Relaxed crystal structures

CuRh2Te4 (Fd-3m), relaxed in r2SCAN:
{"group": "Fd-3m", "origin": 2, "cell": {"a": 11.027}, "sites": [["Cu", "8a", 0.125, 0.125, 0.125], ["Rh", "16d", 0.5, 0.5, 0.5], ["Te", "32e", 0.2598, 0.2598, 0.2598]]}

CuRh2Te4 (C2/m), relaxed in r2SCAN:
{"group": "I2/m", "cell": {"a": 7.042, "b": 4.083, "c": 10.933, "beta": 89.94}, "sites": [["Cu", "2a", 0, 0, 0], ["Rh", "4i", 0.996, 0, 0.2471], ["Te", "4i", 0.3264, 0, 0.3704], ["Te", "4i", 0.3407, 0, 0.8665]]}

CuIr2Te4 (Fd-3m), relaxed in r2SCAN:
{"group": "Fd-3m", "origin": 2, "cell": {"a": 11.063}, "sites": [["Cu", "8a", 0.125, 0.125, 0.125], ["Ir", "16d", 0.5, 0.5, 0.5], ["Te", "32e", 0.2602, 0.2602, 0.2602]]}

BaPo (Fm-3m), relaxed in r2SCAN:
{"group": "Fm-3m", "cell": {"a": 7.201}, "sites": [["Ba", "4a", 0, 0, 0], ["Po", "4b", 0.5, 0.5, 0.5]]}

Sn2Te5 (R-3m), relaxed in r2SCAN:
{"group": "R-3m", "cell": {"a": 4.413, "c": 39.952}, "sites": [["Te", "3a", 0, 0, 0], ["Sn", "6c", 0, 0, 0.2856], ["Te", "6c", 0, 0, 0.4251], ["Te", "6c", 0, 0, 0.145]]}
